Relaxed point defects in Cu2Ga2Te3S (C2)

Each is one defect in a periodic cell, named by the atoms that it adds and removes. Nearby atoms may have rearranged, and its site needn't be the most stable one. Unless it was free, the lattice is the bulk crystal's, which may come from another functional.

Cr in place of one Cu atom (CrCu23Ga24S12Te36, atomic moments summing to 3.8 μB), relaxed in r2SCAN+rVV10:
96
Lattice="-1.319 8.7555 -10.4382 12.8847 -5.837 -0.0078 -7.7613 -5.837 -10.4344" pbc="T T T"
S 2.481 -1.462 -18.433
S -3.908 1.319 -18.267
Ga 0.66 -0.202 -17.698
Ga -5.735 2.661 -17.681
Te -1.381 -1.615 -16.882
Te -7.769 1.245 -16.868
Cr 3.015 -2.903 -16.621
Cu -3.322 0.003 -16.51
Te 1.242 1.358 -15.653
Te -5.198 4.274 -15.659
Te 1.146 -4.573 -15.605
Te -5.188 -1.578 -15.644
Cu -0.67 -2.9 -14.789
Cu -7.062 -0.03 -14.762
Cu 5.831 0.014 -14.805
Cu -0.629 2.926 -14.798
Te 3.862 -7.466 -14.441
Te -2.59 -4.546 -14.432
Te 3.891 -1.597 -14.403
Te -2.57 1.302 -14.44
Ga 1.779 -6.148 -13.597
Ga -4.656 -3.186 -13.618
Ga 1.793 -0.257 -13.63
Ga -4.644 2.664 -13.638
S 6.41 -4.508 -13.06
S -0.038 -1.6 -13.048
S 6.416 1.318 -13.048
S -0.035 4.234 -13.045
Ga 4.571 -9.017 -12.46
Ga -1.871 -6.103 -12.451
Ga -1.864 -0.259 -12.458
Ga 4.582 2.649 -12.463
Ga -1.861 5.577 -12.459
Ga 4.586 -3.179 -12.444
Te 2.49 -4.527 -11.666
Te -3.949 -1.606 -11.655
Te 8.938 -1.61 -11.664
Te 2.496 1.306 -11.653
Cu 0.545 -8.773 -11.283
Cu -5.89 -5.837 -11.289
Cu 7.015 -5.814 -11.314
Cu 0.556 -2.913 -11.296
Cu 6.999 0.005 -11.289
Cu 0.557 2.918 -11.293
Te 5.127 -7.351 -10.486
Te -1.331 -4.466 -10.447
Te 5.129 -1.568 -10.425
Te -1.32 1.354 -10.436
Te 5.12 4.258 -10.437
Te -1.312 7.182 -10.432
Cu 3.24 -5.824 -9.591
Cu -3.202 -2.905 -9.578
Cu 3.252 0 -9.582
Cu -3.194 2.921 -9.583
Cu 9.692 2.902 -9.622
Cu 3.262 5.838 -9.581
Te 1.283 -7.425 -9.248
Te -5.14 -4.533 -9.223
Te 7.748 -4.537 -9.226
Te 1.306 -1.62 -9.219
Te 7.754 1.295 -9.214
Te 1.323 4.207 -9.225
Ga 5.698 -8.944 -8.47
Ga -0.78 -6.075 -8.428
Ga 5.662 -3.195 -8.414
Ga -0.77 -0.258 -8.412
Ga 5.671 2.648 -8.418
Ga -0.758 5.555 -8.42
S 3.831 -4.532 -7.829
S -2.601 -1.6 -7.825
S 10.289 -1.614 -7.835
S 3.845 1.304 -7.825
Ga 8.448 -0.294 -7.251
Ga 8.457 -6.094 -7.245
Ga 2.011 -3.183 -7.238
Ga 2.024 2.653 -7.236
Te 6.377 -7.446 -6.439
Te -0.071 -4.533 -6.436
Te 6.363 -1.635 -6.444
Te -0.062 1.304 -6.435
Cu 4.435 -5.836 -6.075
Cu -2.007 -2.914 -6.073
Cu 10.884 -2.924 -6.082
Cu 4.439 -0.01 -6.075
Te 9.001 -4.48 -5.232
Te 2.557 -1.569 -5.217
Cu 7.123 -2.922 -4.366
Cu 0.684 0.005 -4.358
Te 5.188 -4.545 -4.002
Te -1.254 -1.62 -4.001
Ga 9.557 -6.092 -3.214
Ga 3.117 -3.181 -3.194
S 7.7 -1.634 -2.595
S 1.271 1.313 -2.603
Te 10.246 -4.532 -1.239
Te 3.809 -1.619 -1.212

Ti in place of one Cu atom (Cu11Ga12S6Te18Ti, charge +1, atomic moments summing to 1.6 μB), loosely relaxed in r2SCAN+rVV10:
48
Lattice="-3.8806 8.7555 -5.2172 3.8806 8.7555 5.2172 5.1234 0 -10.4421" pbc="T T T"
Te 2.613 7.04 -11.717
Te 2.504 12.995 -11.658
Ti 0.498 8.732 -11.352
Cu 3.267 11.679 -9.614
Cu 3.27 5.814 -9.543
Te 1.318 10.087 -9.114
Ga 5.742 2.744 -8.465
Ga 5.667 14.259 -8.471
Ga 5.684 8.491 -8.408
S 3.806 1.469 -7.949
S 3.856 7.153 -7.826
S 3.836 12.957 -7.837
Ga 1.977 14.26 -7.289
Ga 1.938 2.747 -7.243
Ga 2.036 8.453 -7.181
Te -0.071 7.133 -6.421
Te 6.383 10.048 -6.433
Te -0.091 12.952 -6.445
Cu 4.442 5.851 -6.07
Cu -2.002 8.763 -6.066
Cu 4.437 11.662 -6.08
Te 2.556 4.296 -5.213
Te 2.568 10.108 -5.211
Te 2.413 15.814 -5.184
Cu 7.145 8.746 -4.361
Cu 0.689 11.677 -4.367
Cu 0.685 5.85 -4.343
Te 5.201 7.138 -3.995
Te -1.243 10.057 -3.994
Te 5.163 13.001 -4.027
Ga 3.056 2.671 -3.198
Ga 3.126 8.496 -3.205
Ga 3.099 14.29 -3.135
S 1.27 1.302 -2.6
S 1.302 7.167 -2.611
S 1.26 12.974 -2.602
Ga -0.551 2.641 -2.011
Ga -0.48 8.536 -2.013
Ga -0.543 14.34 -2.012
Te 3.815 10.061 -1.232
Cu 1.887 5.859 -0.866
Cu 1.878 11.68 -0.856
Te 0.011 4.297 -0.03
Te 0.018 10.111 0.022
Te 0.014 15.937 0.01
Cu 4.517 8.785 0.865
Te 2.617 7.128 1.226
Te 2.65 12.95 1.222

Ti in place of one Cu atom (Cu11Ga12S6Te18Ti, charge -1, atomic moments summing to 1.5 μB), loosely relaxed in r2SCAN+rVV10:
48
Lattice="-3.8806 8.7555 -5.2172 3.8806 8.7555 5.2172 5.1234 0 -10.4421" pbc="T T T"
Te 2.529 7.058 -11.658
Te 2.498 12.977 -11.711
Ti 0.448 8.935 -11.567
Te 5.037 10.12 -10.425
Cu 3.195 11.721 -9.579
Cu 3.151 5.733 -9.516
Te 1.273 10.1 -9.173
Ga 5.86 2.737 -8.589
Ga 5.631 8.504 -8.421
Ga 5.65 14.298 -8.44
S 3.957 1.528 -8.269
S 3.824 7.139 -7.851
S 3.828 12.988 -7.822
Ga 2.014 8.489 -7.223
Ga 2.008 14.33 -7.229
Te -0.076 7.134 -6.486
Te 6.363 10.07 -6.473
Te -0.044 13 -6.377
Ga 2.305 1.757 -6.174
Cu 4.403 5.813 -6.09
Cu -1.981 8.789 -6.119
Cu 4.515 11.813 -6.005
Te 2.663 10.101 -5.256
Te 2.475 4.296 -5.213
Te 2.461 15.937 -5.202
Cu 7.156 8.671 -4.453
Cu 0.624 5.871 -4.373
Cu 0.808 11.654 -4.38
Te 5.179 7.12 -4.002
Te -1.123 10.037 -4.047
Te 5.204 12.812 -3.78
Ga 3.214 14.278 -3.275
Ga 3.111 2.797 -3.174
Ga 3.098 8.495 -3.191
S 1.276 13.035 -2.651
S 1.295 1.366 -2.629
S 1.252 7.161 -2.639
Ga -0.546 2.654 -2.017
Ga -0.547 8.513 -2.007
Ga -0.545 14.337 -2.047
Te 3.59 10.106 -1.246
Cu 1.9 5.891 -0.888
Cu 1.704 11.767 -0.845
Te 0.023 4.357 -0.081
Te 0.048 15.92 -0.035
Cu 4.461 8.864 0.833
Te 2.591 7.165 1.23
Te 2.599 12.962 1.22

Ti in place of one Cu atom (Cu11Ga12S6Te18Ti, charge -3, atomic moments summing to 1.4 μB), loosely relaxed in r2SCAN+rVV10:
48
Lattice="-3.8806 8.7555 -5.2172 3.8806 8.7555 5.2172 5.1234 0 -10.4421" pbc="T T T"
Ga 2.185 10.545 -12.589
Te 2.547 7.09 -11.677
Te 2.53 13.056 -11.735
Ti 0.47 8.963 -11.612
Te 4.99 10.111 -10.508
Cu 3.274 5.713 -9.614
Cu 3.2 11.851 -9.572
Te 1.296 10.139 -9.231
Ga 5.644 8.558 -8.478
Ga 5.691 14.341 -8.44
S 3.758 1.611 -8.299
S 3.84 7.172 -7.905
S 3.875 13.027 -7.787
Ga 2.034 8.542 -7.279
Ga 2.019 14.341 -7.239
Te -0.074 7.202 -6.522
Te 6.4 10.095 -6.52
Te -0.04 13.02 -6.405
Ga 2.333 1.765 -6.254
Cu 4.388 5.853 -6.133
Cu -1.98 8.864 -6.128
Cu 4.551 11.806 -5.987
Te 2.493 4.305 -5.267
Te 2.669 10.124 -5.27
Te 2.462 15.996 -5.239
Cu 0.622 5.868 -4.451
Cu 7.13 8.699 -4.454
Cu 0.813 11.694 -4.386
Te 5.187 7.118 -4.033
Te -1.15 10.114 -4.044
Te 5.239 12.885 -3.802
Ga 3.229 14.332 -3.323
Ga 3.109 2.796 -3.208
Ga 3.128 8.504 -3.228
S 1.269 1.417 -2.654
S 1.342 7.1 -2.7
S 1.294 13.084 -2.664
Ga -0.476 8.438 -2.158
Ga -0.528 14.39 -2.056
Ga -0.5 2.807 -1.939
Te 3.593 10.135 -1.299
Cu 1.828 5.861 -0.888
Cu 1.672 11.76 -0.869
Te 0.059 15.98 -0.037
Te 0.142 4.248 0.063
Cu 4.463 8.91 0.801
Te 2.604 7.195 1.191
Te 2.598 12.967 1.183

Ti in place of one Cu atom (Cu11Ga12S6Te18Ti, charge -2, atomic moments summing to 0.7 μB), loosely relaxed in r2SCAN+rVV10:
48
Lattice="-3.8806 8.7555 -5.2172 3.8806 8.7555 5.2172 5.1234 0 -10.4421" pbc="T T T"
Ga 2.208 10.64 -12.552
Ti 0.424 9.038 -11.759
Te 2.518 7.105 -11.69
Te 2.538 13.099 -11.704
Te 5.001 10.117 -10.502
Cu 3.268 5.716 -9.631
Cu 3.196 11.832 -9.564
Te 1.269 10.124 -9.245
Ga 5.647 8.548 -8.479
Ga 5.676 14.337 -8.453
S 3.745 1.536 -8.371
S 3.834 7.171 -7.926
S 3.873 13.02 -7.782
Ga 2.032 8.532 -7.283
Ga 2.034 14.347 -7.245
Te -0.069 7.207 -6.505
Te 6.397 10.087 -6.526
Te -0.023 13.028 -6.397
Ga 2.307 1.842 -6.249
Cu 4.359 5.855 -6.155
Cu -1.971 8.874 -6.1
Cu 4.54 11.786 -5.981
Te 2.653 10.118 -5.276
Te 2.478 4.318 -5.241
Te 2.517 15.979 -5.226
Cu 7.11 8.614 -4.514
Cu 0.603 5.882 -4.426
Cu 0.813 11.688 -4.385
Te 5.151 7.09 -4.038
Te -1.156 10.125 -4.012
Te 5.247 12.876 -3.807
Ga 3.255 14.319 -3.279
Ga 3.112 2.813 -3.187
Ga 3.114 8.503 -3.227
S 1.324 7.107 -2.676
S 1.317 13.072 -2.67
S 1.291 1.419 -2.641
Ga -0.485 8.446 -2.139
Ga -0.499 14.383 -2.084
Ga -0.495 2.797 -1.927
Te 3.602 10.12 -1.278
Cu 1.83 5.851 -0.873
Cu 1.691 11.763 -0.86
Te 0.078 15.959 -0.059
Te 0.139 4.24 0.08
Cu 4.513 8.898 0.807
Te 2.621 7.201 1.185
Te 2.596 12.971 1.206

Ti in place of one Cu atom (Cu11Ga12S6Te18Ti, atomic moments summing to 0.8 μB), loosely relaxed in r2SCAN+rVV10:
48
Lattice="-3.8806 8.7555 -5.2172 3.8806 8.7555 5.2172 5.1234 0 -10.4421" pbc="T T T"
Te 2.505 12.991 -11.706
Te 2.482 7.079 -11.64
Ti 0.385 8.943 -11.513
Te 5.039 10.121 -10.415
Cu 3.195 11.713 -9.595
Cu 3.152 5.732 -9.529
Te 1.26 10.075 -9.152
Ga 5.906 2.761 -8.592
Ga 5.648 8.514 -8.407
Ga 5.638 14.308 -8.443
S 4.038 1.46 -8.223
S 3.841 7.132 -7.867
S 3.818 12.983 -7.825
Ga 2 14.328 -7.288
Ga 2.048 8.453 -7.202
Te -0.069 7.139 -6.493
Te 6.37 10.087 -6.462
Te -0.035 13.003 -6.382
Ga 2.254 1.789 -6.213
Cu 4.403 5.816 -6.1
Cu -1.978 8.789 -6.122
Cu 4.508 11.816 -6.004
Te 2.663 10.104 -5.265
Te 2.479 4.291 -5.227
Te 2.454 15.901 -5.192
Cu 7.156 8.683 -4.46
Cu 0.622 5.869 -4.379
Cu 0.811 11.66 -4.378
Te -1.111 10.035 -4.057
Te 5.166 7.142 -4.024
Te 5.229 12.793 -3.783
Ga 3.088 2.812 -3.177
Ga 3.072 8.493 -3.196
Ga 3.239 14.241 -3.244
S 1.299 1.365 -2.633
S 1.233 7.157 -2.636
S 1.282 13.033 -2.649
Ga -0.541 2.658 -2.021
Ga -0.565 8.521 -2.003
Ga -0.534 14.347 -2.046
Te 3.576 10.104 -1.249
Cu 1.903 5.892 -0.891
Cu 1.698 11.775 -0.833
Te 0.023 4.353 -0.078
Te 0.052 15.929 -0.036
Cu 4.465 8.871 0.828
Te 2.597 7.168 1.23
Te 2.591 12.976 1.23

Ti in place of one Cu atom (Cu11Ga12S6Te18Ti, charge +2, atomic moments summing to 0.8 μB), loosely relaxed in r2SCAN+rVV10:
48
Lattice="-3.8806 8.7555 -5.2172 3.8806 8.7555 5.2172 5.1234 0 -10.4421" pbc="T T T"
Te 2.537 7.072 -11.717
Te 2.502 13.005 -11.649
Ti 0.4 8.701 -11.411
Te 5.142 10.12 -10.404
Cu 3.258 5.826 -9.565
Cu 3.244 11.653 -9.624
Te 1.268 10.026 -9.196
Ga 5.785 2.792 -8.485
Ga 5.655 14.25 -8.486
Ga 5.708 8.496 -8.396
S 3.832 1.501 -7.933
S 3.868 7.157 -7.849
S 3.827 12.936 -7.846
Ga 1.981 14.253 -7.347
Ga 1.912 2.767 -7.219
Ga 2.044 8.428 -7.196
Te -0.072 7.144 -6.418
Te 6.4 10.054 -6.408
Te -0.072 12.951 -6.449
Cu 4.44 5.861 -6.088
Cu -2.011 8.763 -6.078
Cu 4.44 11.65 -6.089
Te 2.551 4.325 -5.214
Te 2.557 10.11 -5.244
Te 2.415 15.796 -5.166
Cu 0.695 11.678 -4.368
Cu 0.673 5.864 -4.332
Cu 7.167 8.755 -4.32
Te 5.195 7.159 -4.016
Te -1.241 10.064 -4.018
Te 5.178 12.988 -4.041
Ga 3.057 2.688 -3.22
Ga 3.101 8.502 -3.224
Ga 3.121 14.26 -3.095
S 1.28 1.319 -2.603
S 1.272 7.182 -2.602
S 1.26 12.97 -2.6
Ga -0.548 2.649 -2.013
Ga -0.498 8.579 -2.008
Ga -0.54 14.345 -2.012
Te 3.804 10.052 -1.236
Cu 1.902 5.859 -0.885
Cu 1.877 11.681 -0.849
Te 0.004 4.321 -0.051
Te 0.016 15.94 0.008
Cu 4.526 8.799 0.872
Te 2.636 7.124 1.214
Te 2.647 12.958 1.226

Ti in place of one Cu atom (Cu23Ga24S12Te36Ti, charge +3), relaxed in r2SCAN+rVV10:
96
Lattice="-1.319 8.7555 -10.4382 12.8847 -5.837 -0.0078 -7.7613 -5.837 -10.4344" pbc="T T T"
S 2.502 -1.465 -18.312
S -3.926 1.324 -18.255
Ga 0.556 -0.149 -17.653
Ga -5.663 2.752 -17.667
Te -1.422 -1.623 -16.878
Te -7.782 1.257 -16.894
Ti 3.008 -2.999 -16.601
Cu -3.339 0.015 -16.498
Te -5.203 -1.563 -15.664
Te 1.227 1.426 -15.672
Te 1.156 -4.616 -15.624
Te -5.165 4.296 -15.617
Cu -0.65 -2.895 -14.798
Cu 5.823 -0.008 -14.848
Cu -0.657 2.959 -14.789
Cu -7.07 -0.051 -14.748
Te 3.843 -1.68 -14.467
Te 3.865 -7.492 -14.428
Te -2.57 -4.541 -14.442
Te -2.564 1.305 -14.438
Ga 1.716 -0.187 -13.666
Ga -4.644 -3.166 -13.626
Ga -4.616 2.66 -13.61
Ga 1.82 -6.2 -13.494
S 6.427 -4.534 -13.066
S -0.038 -1.59 -13.056
S 6.381 1.292 -13.069
S -0.03 4.237 -13.035
Ga -1.872 -0.244 -12.453
Ga 4.58 2.666 -12.479
Ga -1.868 5.563 -12.477
Ga 4.595 -9.054 -12.445
Ga -1.88 -6.088 -12.446
Ga 4.624 -3.253 -12.391
Te -3.942 -1.608 -11.656
Te 8.941 -1.607 -11.654
Te 2.512 1.294 -11.673
Te 2.474 -4.504 -11.637
Cu 0.546 -8.786 -11.3
Cu -5.884 -5.851 -11.306
Cu 7.007 -5.839 -11.305
Cu 0.541 -2.883 -11.287
Cu 6.998 0.001 -11.316
Cu 0.568 2.912 -11.291
Te 5.103 -7.37 -10.469
Te 5.125 -1.555 -10.452
Te -1.317 -4.465 -10.447
Te -1.314 1.355 -10.438
Te 5.105 4.263 -10.441
Te -1.329 7.189 -10.445
Cu 3.234 -5.825 -9.567
Cu -3.181 -2.901 -9.582
Cu 3.247 0 -9.584
Cu -3.204 2.898 -9.594
Cu 3.256 5.858 -9.579
Cu 9.706 2.91 -9.516
Te 1.273 -7.428 -9.259
Te 7.742 -4.55 -9.221
Te -5.11 -4.545 -9.247
Te 1.304 -1.61 -9.215
Te 7.734 1.304 -9.24
Te 1.341 4.208 -9.219
Ga 5.8 -8.903 -8.465
Ga -0.805 5.491 -8.52
Ga -0.783 -6.065 -8.418
Ga 5.665 -3.196 -8.433
Ga -0.771 -0.254 -8.419
Ga 5.649 2.65 -8.429
S 3.825 -4.501 -7.838
S 10.288 -1.655 -7.837
S -2.605 -1.591 -7.832
S 3.836 1.306 -7.835
Ga 8.416 -0.364 -7.366
Ga 8.485 -6.072 -7.223
Ga 2.001 -3.157 -7.235
Ga 2.007 2.636 -7.231
Te 6.376 -7.405 -6.432
Te -0.077 -4.517 -6.44
Te 6.353 -1.632 -6.442
Te -0.068 1.292 -6.433
Cu 4.443 -5.789 -6.089
Cu -1.992 -2.878 -6.079
Cu 10.886 -2.939 -6.075
Cu 4.439 0.001 -6.083
Te 9.017 -4.482 -5.189
Te 2.569 -1.558 -5.218
Cu 7.128 -2.926 -4.368
Cu 0.699 0.004 -4.361
Te 5.179 -4.526 -4.001
Te -1.242 -1.613 -3.997
Ga 9.558 -6.126 -3.187
Ga 3.105 -3.171 -3.203
S 7.697 -1.625 -2.605
S 1.299 1.309 -2.613
Te 10.266 -4.555 -1.193
Te 3.817 -1.621 -1.225
